Relaxed structures: amorphous Ba39Bi38La23 oxide

A learned potential made each cell by melting and quenching, and DFT then relaxed it at 0 K.

A cell of the glass, with its volume free (Ba17Bi16La10O56), relaxed in r2SCAN+rVV10:
99
Lattice="12.7568 0 0 0 12.7568 0 0 0 12.7568" pbc="T T T"
Ba 2.22 2.787 0.084
Ba 12.567 12.569 0.218
O 5.19 2.604 0.323
O 3.27 7.976 0.278
O 6.365 9.623 0.342
Bi 8.07 10.828 0.269
O 10.254 1.181 0.367
O 3.417 5.02 0.43
Bi 4.089 12.525 0.507
O 0.415 6.673 0.894
Ba 7.724 7.376 0.984
Bi 5.381 4.71 1.068
O 9.377 9.424 1.062
O 0.488 10.377 1.111
O 2.326 0.516 1.38
Bi 12.153 4.848 1.396
O 7.591 12.343 1.688
Ba 11.667 8.584 1.936
O 8.206 2.573 2.024
La 2.514 6.505 2.105
La 4.73 9.143 2.226
O 5.006 6.783 2.273
Bi 9.583 1.009 2.395
O 1.157 4.269 2.376
O 4.273 11.47 2.631
O 2.418 8.895 2.846
La 1.802 11.303 2.793
Ba 5.807 1.669 2.868
O 11.047 6.135 2.996
O 12.357 12.625 3.008
O 4.995 4.093 3.066
O 7.051 9.243 3.068
O 11.017 2.569 3.246
O 7.844 6.501 3.397
Ba 9.1 4.326 3.968
Bi 8.566 8.345 4.151
Ba 6.604 11.437 4.209
Bi 12.383 1.448 4.329
Ba 2.744 3.464 4.362
La 5.578 6.298 4.527
O 12.33 8.408 4.481
O 2.737 6.223 4.719
Bi 12.2 6.333 4.778
O 4.619 8.522 4.795
O 7.801 1.374 4.908
O 4.444 1.585 5.033
O 1.427 10.983 4.989
O 9.047 11.235 5.11
La 2.307 8.696 5.174
Ba 11.655 10.633 5.573
O 11.037 0.637 5.743
O 7.362 8.022 5.827
O 7.372 4.736 5.886
O 10.423 6.002 5.934
O 4.473 4.541 6.075
Bi 8.956 0.211 6.222
La 6.013 2.845 6.254
Ba 3.223 12.359 6.322
O 1.389 4.193 6.673
O 6.186 11.797 6.789
Bi 2.775 5.722 6.884
O 1.061 7.305 7.005
La 8.395 6.46 7.179
O 3.017 9.836 7.233
Ba 5.5 9.207 7.273
Ba 11.868 5.777 8.175
O 11.77 10.069 8.235
O 1.302 12.58 8.279
O 6.699 2.426 8.462
O 9.983 7.615 8.468
La 1.262 9.082 8.517
O 4.279 0.574 8.578
Bi 8.895 2.988 8.594
O 6.355 7.092 8.593
Ba 1.031 2.557 8.65
Bi 6.222 12.524 8.741
O 11.226 3.451 9.111
O 8.43 4.989 9.185
Bi 12.245 12.24 9.279
O 5.26 10.822 9.617
Bi 10.875 8.881 9.787
Bi 6.453 5.484 9.875
O 2.567 3.924 10.037
O 12.564 7.632 9.957
La 3.001 11.687 9.985
Ba 4.583 2.575 10.235
O 2.713 8.989 10.246
O 8.869 2.327 10.54
O 0.542 10.993 10.587
O 12.598 1.15 10.711
Ba 5.101 8.676 11.097
Ba 1.716 5.976 11.235
La 11.103 2.765 11.296
O 3.308 0.687 11.386
O 6.834 6.603 11.534
O 0.073 4.093 12.119
Bi 1.686 9.23 12.29
O 3.209 10.778 12.407
Ba 7.561 1.601 12.49

A cell of the glass, with its volume free (Ba16Bi16La10O55), relaxed in r2SCAN+rVV10:
97
Lattice="12.8373 0 0 0 12.8373 0 0 0 12.8373" pbc="T T T"
O 2.996 12.521 0.013
Ba 7.772 2.118 0.063
O 6.245 9.11 0.344
O 9.198 10.627 0.384
Bi 10.094 5.703 0.488
O 8.743 7.323 0.56
O 1.789 2.537 0.681
O 4.64 6.617 0.806
O 9.888 0.773 0.917
O 0.003 6.408 0.883
Bi 1.286 0.529 0.956
La 2.424 5.563 1.04
O 5.62 0.988 1.1
Bi 4.636 12.013 1.275
Bi 10.524 11.755 1.578
O 4.307 3.82 1.71
Bi 12.645 8.35 1.718
Ba 8.131 9.138 2.113
Bi 6.112 4.912 2.165
O 7.378 3.258 2.439
O 10.777 8.321 2.691
O 3.651 12.54 3
O 2.328 6.585 3.074
O 9.345 11.742 3.273
Ba 9.21 1.786 3.473
Ba 5.104 1.92 3.665
O 11.287 3.328 3.988
O 5.552 4.66 4.234
Ba 1.046 2.741 4.528
Bi 0.987 6.868 4.622
Ba 10.4 7.645 5.225
Ba 11.043 11.913 5.305
O 3.249 1.75 5.361
Ba 2.673 12.177 5.355
O 7.313 2.271 5.489
O 0.432 0.34 5.631
Bi 7.099 4.299 5.653
O 1.658 5.229 5.726
Bi 7.498 9.928 5.656
O 1.752 8.326 5.917
Bi 10.746 3.592 5.988
O 10.363 1.536 6.079
O 11.199 9.637 6.421
Bi 3.899 5.558 6.562
O 8.461 11.524 6.556
O 5.723 9.991 6.658
O 12.635 3.164 6.85
O 8.428 8.495 6.952
O 11.787 6.598 7.081
O 5.651 4.211 7.165
Ba 3.376 9.4 7.522
La 12.679 0.927 7.819
Ba 8.66 1.107 7.833
Ba 3.803 2.106 7.782
La 0.068 8.846 7.841
O 3.878 12.154 7.809
La 0.544 5.147 7.957
O 4.269 7.043 8.024
O 2.917 4.582 8.188
La 9.767 10.358 8.275
O 10.867 12.351 8.289
O 1.283 10.666 8.409
Bi 5.866 12.04 8.383
O 9.453 3.886 8.453
Ba 9.657 6.528 8.818
Ba 6.367 8.206 8.786
O 5.868 1.185 9.17
O 1.332 7.216 9.163
O 1.729 1.463 9.262
O 11.11 8.761 9.54
Ba 6.825 3.604 9.587
O 11.784 2.066 9.804
O 7.313 6.06 9.799
O 5.394 10.673 9.995
La 3.281 6.124 10.113
Ba 2.476 11.994 10.178
O 0.163 4.828 10.302
O 8.883 11.071 10.311
Bi 10.306 3.496 10.358
O 8.93 1.903 10.525
O 7.761 8.688 10.894
La 0.99 2.733 11.012
O 4.909 7.624 10.951
Ba 10.695 0.015 11.058
La 0.087 7.053 11.235
O 10.566 6.551 11.428
Bi 7.056 10.595 11.536
O 2.919 4.261 11.643
La 9.988 8.947 11.661
O 0.373 0.463 11.932
O 5.901 4.027 12.036
La 6.921 6.477 11.969
O 2.275 7.103 12.083
O 8.622 4.564 12.37
Bi 4.237 2.818 12.606
O 12.099 9.033 12.647
Bi 4.191 8.446 12.753

A cell of the glass, with its volume free (Ba17Bi16La10O56), relaxed in r2SCAN+rVV10:
99
Lattice="12.6328 0 0 0 12.6328 0 0 0 12.6328" pbc="T T T"
La 1.388 8.548 0.239
O 6.653 11.968 0.246
O 9.558 10.37 0.351
Bi 6.152 1.297 0.469
O 1.766 11.75 0.539
O 5.924 5.706 0.591
O 8.499 7.546 0.6
La 2.112 1.623 0.843
O 0.911 4.171 1.032
Ba 11.554 11.807 1.124
O 3.401 9.383 1.329
Bi 11.557 3.526 1.428
Bi 8.061 9.438 1.44
O 12.415 1.663 1.647
La 4.785 7.473 1.657
O 3.566 3.261 1.823
Ba 7.745 4.985 2.12
O 0.018 8.999 2.338
O 3.435 0.446 2.486
Bi 11.1 7.571 2.507
Bi 2.398 11.209 2.513
O 7.576 2.151 2.838
O 9.528 8.995 2.961
O 3.127 6.666 3.054
O 10.031 12.564 3.175
La 1.999 4.63 3.258
O 6.51 7.937 3.274
Bi 7.991 0.189 3.47
La 4.914 2.515 3.544
O 0.626 12.065 3.493
O 12.23 3.956 3.588
O 6.017 4.446 4.148
O 9.244 5.693 4.122
Ba 11.767 1.467 4.357
Ba 11.294 10.521 4.388
Ba 1.651 8.22 4.5
O 11.401 7.721 4.632
O 3.033 3.084 4.765
Ba 5.728 10.14 4.781
O 5.28 0.378 4.941
La 8.428 7.726 4.871
O 1.352 5.77 5.247
Ba 4.752 6.503 5.198
Ba 2.601 0.436 5.255
La 11.446 5.352 5.292
O 8.328 0.83 5.444
Ba 8.099 3.462 5.359
O 3.657 9.299 5.58
O 9.112 9.872 6.019
O 6.596 8.009 6.272
O 11.181 12.264 6.365
O 0.746 1.645 6.615
O 10.029 4.142 6.663
O 1.311 11.177 6.918
Bi 5.885 0.636 6.965
Ba 2.047 3.976 7.043
La 9.01 12.054 7.169
O 6.466 11.217 7.275
Bi 10.712 8.987 7.44
O 12.369 5.389 7.547
O 9.272 7.44 7.463
O 3.882 0.43 7.56
O 4.083 5.599 7.61
Bi 0.089 0.012 7.698
Ba 3.471 10.436 7.897
Bi 0.763 7.086 8.102
Bi 5.999 5.235 8.227
La 7.449 8.914 8.189
Ba 10.203 5.26 8.764
O 9.692 10.238 8.789
O 8.719 0.831 8.981
O 11.641 7.686 9.114
O 6.176 7.088 9.193
O 5.887 0.917 9.595
O 1.617 5.966 9.579
Bi 7.425 2.35 9.742
Bi 3.759 1.324 9.798
O 5.53 4.125 9.916
O 3.242 11.989 10.091
Ba 3.706 7.324 10.16
Bi 11.937 1.936 10.495
O 7.862 8.961 10.561
O 2.407 9.418 10.789
La 1.034 11.431 10.904
Ba 8.673 11.772 11.029
O 1.278 1.493 11.154
O 11.337 0.112 11.278
Ba 10.486 8.514 11.326
Bi 7.13 7.144 11.472
Bi 0.8 5.316 11.721
O 7.695 1.905 11.767
O 11.364 3.473 11.792
O 4.25 1.441 11.986
O 5.462 8.268 12.034
O 12.432 9.936 11.952
Ba 4.51 10.742 12.042
Ba 4.258 4.299 12.201
O 2.604 6.403 12.339
O 12.269 6.86 12.505

A cell of the glass, with its volume free (Ba17Bi17La9O56), relaxed in r2SCAN+rVV10:
99
Lattice="12.5954 0 0 0 12.5954 0 0 0 12.5954" pbc="T T T"
La 0.807 0.8 0.087
O 4.856 11.31 0.064
O 8.899 1.798 0.179
Bi 8.25 4.797 0.246
Ba 9.625 11.352 0.259
Bi 6.296 9.922 0.768
Ba 10.809 7.475 0.883
Bi 4.466 6.496 0.986
La 2.563 9.502 1.042
O 5.907 1.993 1.119
O 10.103 4.733 1.249
O 7.311 11.747 1.508
Bi 1.401 4.535 1.683
O 11.341 0.392 1.822
O 0.604 2.582 1.762
O 3.473 4.221 1.779
Ba 3.944 0.343 1.969
La 10.3 2.391 1.989
O 7.349 4.627 2.238
Bi 12.219 10.865 2.192
O 1.431 12.125 2.235
O 2.911 7.242 2.257
O 9.919 9.541 2.458
O 1.056 9.302 2.848
Bi 6.499 2.813 2.917
O 4.078 10.382 2.954
O 8.331 1.93 3.431
O 11.412 6.988 3.563
O 1.259 4.94 3.705
La 0.352 1.168 3.835
Ba 8.26 11.6 3.933
Ba 9.408 5.195 4.023
Bi 5.042 8.886 4.099
O 2.755 1.249 4.233
O 11.221 2.718 4.189
La 1.134 7.388 4.151
O 11.968 11.418 4.172
Ba 3.897 5.322 4.29
Bi 10.395 8.681 4.32
O 8.692 7.52 4.602
Ba 2.056 10.981 4.742
O 6.483 9.983 5.187
O 3.593 9.092 5.611
O 0.465 8.816 5.911
Bi 3.832 1.583 5.969
Ba 0.017 4.266 5.963
O 5.791 6.557 6.03
O 2.179 6.182 6.109
O 0.03 0.506 6.204
O 4.432 3.786 6.16
Ba 9.888 1.753 6.315
O 9.261 11.881 6.277
O 9.969 4.74 6.642
La 7.616 8.11 6.664
Ba 11.471 10.787 6.699
O 2.093 2.535 6.861
Bi 6.283 4.8 7.037
O 2.908 12.471 7.062
Ba 5.004 10.787 7.349
La 2.237 8.256 7.5
O 9.887 8.752 7.738
Bi 11.451 7.248 7.79
Bi 1.106 0.967 7.908
La 2.912 4.696 7.991
O 11.957 2.449 8.109
O 7.774 6.234 8.242
O 8.146 1.729 8.278
O 0.423 5.177 8.419
O 6.796 9.226 8.422
Bi 9.25 4.787 8.608
Ba 8.222 11.459 8.626
O 5.163 4.883 8.78
Bi 6.158 1.907 8.861
O 3.536 9.591 8.916
O 2.929 6.72 9.012
O 0.2 8.287 9.054
O 10.484 6.289 9.481
O 5.872 12.489 9.473
Bi 12.477 3.611 9.772
O 1.948 3.287 9.927
Ba 5.013 7.624 9.958
Ba 8.679 8.249 10.307
Ba 3.505 11.669 10.544
O 8.908 12.585 10.725
Bi 9.644 1.909 10.787
O 6.499 2.438 10.829
Ba 1.29 6.418 10.807
Bi 0.002 9.806 10.842
O 11.662 1.383 11.209
O 10.668 9.389 11.594
O 7.447 10.202 11.648
Ba 4.124 3.306 11.771
O 3.534 5.853 11.869
La 6.772 0.431 12.092
O 1.355 11.109 12.093
O 0.722 8.393 12.239
O 2.985 1.105 12.254
O 8.424 6.831 12.506
O 4.438 8.438 12.593

A cell of the glass, with its volume free (Ba16Bi16La10O55), relaxed in r2SCAN+rVV10:
97
Lattice="12.486 0 0 0 12.486 0 0 0 12.486" pbc="T T T"
Ba 1.479 10.143 0.01
Ba 9.834 0.27 0.14
O 4.621 2.55 0.267
O 1.619 2.823 0.499
O 4.77 11.657 0.503
Bi 6.633 10.583 0.58
La 9.278 4.567 0.823
O 3.581 8.369 0.949
O 6.908 4.126 1.117
O 3.691 5.265 1.122
Bi 6.858 1.856 1.24
O 11.77 5.624 1.31
La 5.405 7.2 1.255
La 3.072 0.873 1.411
O 9.041 2.232 1.651
O 8.963 6.743 1.663
O 7.657 12.114 1.656
O 0.215 8.859 2.01
O 1.822 11.619 1.978
Ba 1.876 6.903 2.237
O 6.192 9.318 2.16
Ba 0.003 3.425 2.611
La 10.99 7.471 2.837
O 10.534 12.315 2.795
Bi 9.176 10.711 3.089
O 2.515 2.559 3.192
Ba 4.798 3.78 3.176
Ba 3.872 10.024 3.241
O 5.108 6.496 3.523
O 4.15 0.167 3.588
Bi 9.204 1.997 3.738
O 9.922 4.003 3.702
Ba 0.159 10.955 3.725
O 7.138 2.424 3.806
Ba 7.76 5.639 3.816
O 0.141 5.871 3.972
O 10.576 9.528 4.253
O 2.523 7.9 4.6
O 9.744 6.835 4.72
Bi 2.779 1.206 4.805
O 8.384 11.351 4.907
Ba 6.21 0.2 5.274
O 0.362 3.43 5.252
Bi 1.768 5.007 5.319
O 5.191 9.216 5.527
O 4.385 2.338 5.574
Bi 4.781 7.135 5.553
La 10.935 5.219 5.707
O 6.823 6.705 6
Ba 8.532 8.729 5.981
O 2.027 10.528 5.959
Bi 1.271 8.463 6.176
Ba 9.951 0.022 6.681
O 0.038 0.308 6.665
O 0.579 6.046 6.739
Bi 8.219 3.442 6.856
O 7.737 1.305 7.037
O 10.27 2.788 6.982
O 3.581 12.4 7.229
O 2.367 3.937 7.282
O 9.314 5.397 7.407
La 0.23 2.664 7.454
La 4.271 10.086 7.51
O 2.689 8.175 7.702
Bi 1.519 11.827 7.78
La 3.857 2.238 7.906
O 6.404 11.318 8.131
Ba 7.207 6.378 8.552
O 1.77 1.36 8.682
O 8.532 8.788 8.677
O 5.612 8.47 8.808
O 7.679 3.434 8.914
Ba 1.873 5.809 8.897
La 7.327 0.985 9.286
O 9.545 12.394 9.331
O 0.195 3.86 9.473
O 5.286 2.143 9.647
Ba 10.108 4.302 9.612
Bi 7.076 9.922 9.62
Bi 10.634 10.685 9.942
O 3.823 10.259 10.101
O 4.961 5.734 10.191
Bi 4.43 7.864 10.516
O 11.14 6.416 10.878
Bi 4.351 12.15 10.877
Ba 0.491 1.581 10.958
La 6.376 3.915 11.066
O 8.274 5.222 11.25
O 11.919 11.679 11.252
O 9.249 10.322 11.452
O 2.493 0.117 11.612
O 6.229 8.132 11.591
O 7.603 1.758 11.661
Ba 9.088 7.704 11.716
Bi 12.442 5.14 11.852
O 11.127 3.471 12.064
Bi 3.181 3.931 12.101

A cell of the glass, with its volume free (Ba17Bi16La10O56), relaxed in r2SCAN+rVV10:
99
Lattice="12.7413 0 0 0 12.7413 0 0 0 12.7413" pbc="T T T"
Ba 8.712 0.767 0.137
Bi 11.961 11.259 0.066
O 3.569 2.073 0.178
Bi 5.539 2.797 0.165
O 9.027 3.255 0.621
O 4.418 7.609 0.619
O 11.811 9.123 0.642
Ba 2.417 9.371 0.997
O 5.12 4.802 1.189
O 7.339 11.008 1.205
La 5.23 12.233 1.274
O 2.282 4.955 1.363
O 10.52 11.889 1.426
La 6.068 8.949 1.672
Ba 12.66 4.498 1.982
O 9.136 8.792 2.221
Bi 3.834 6.101 2.292
O 1.239 11.173 2.494
O 4.412 10.318 2.569
O 7.446 0.511 2.815
O 11.466 6.658 2.819
Bi 11.192 8.732 2.816
Ba 2.937 2.704 2.927
Bi 8.471 11.307 2.951
O 4.318 0.539 3.114
O 6.134 7.236 3.238
Ba 8.98 2.814 3.288
O 0.543 1.808 3.471
Ba 11.995 12.345 3.586
O 11.158 3.855 3.946
La 2.867 11.472 4.034
O 4.086 4.981 4.183
O 8.774 5.524 4.326
La 8.126 7.863 4.291
O 7.194 10.18 4.263
O 1.159 4.455 4.521
La 5.964 0.934 4.757
O 10.411 8.205 4.932
Bi 10.737 5.684 4.978
Bi 12.651 2.843 5.177
Ba 4.583 8.053 5.161
O 10.507 1.319 5.344
O 7.487 2.603 5.299
Ba 6.366 4.861 5.26
O 2.693 9.584 5.34
O 4.295 2.519 5.617
O 12.051 10.645 5.668
Ba 0.597 8.256 5.824
O 2.216 0.001 6.022
La 2.767 4.609 6.155
O 6.964 7.78 6.306
O 5.198 12.284 6.369
Bi 10.368 9.816 6.579
Bi 9.434 2.271 6.886
O 10.246 4.247 6.852
Ba 6.867 10.557 6.983
Bi 3.427 1.316 7.127
O 4.569 6.095 7.14
O 1.814 2.718 7.161
Ba 12.618 0.107 7.345
O 1.31 6.093 7.337
O 11.399 8.36 7.673
Ba 3.061 10.725 7.734
O 5.179 9.045 8.131
Bi 6.043 7.124 8.265
O 1.497 8.776 8.305
O 10.828 11.144 8.288
O 10.746 1.488 8.521
Ba 11.635 5.909 8.67
Bi 2.438 7.009 8.915
O 1.04 11.683 9.338
La 12.428 9.75 9.527
O 7.318 11.367 9.675
O 4.405 11.721 9.748
Bi 6.145 0.405 9.839
Ba 7.831 3.754 9.828
La 9.723 12.471 9.778
O 4.926 7.311 10.234
O 8.121 1.396 10.346
O 1.059 6.163 10.37
O 10.354 3.987 10.533
Bi 11.931 2.496 10.589
O 11.27 7.635 10.706
La 5.377 9.747 10.717
O 5.476 3.903 11.135
O 10.653 10.772 11.227
Ba 2.6 12.477 11.234
O 1.138 9.071 11.403
O 11.011 0.885 11.528
O 8.206 5.682 11.602
Ba 2.422 4.196 11.77
O 5.936 0.563 11.952
La 5.903 6.305 12.036
Bi 0.111 7.36 12.011
O 6.799 8.548 12.138
Ba 9.32 8.756 12.216
O 12.68 3.532 12.298
Bi 9.935 4.872 12.46
O 4.152 10.757 12.466
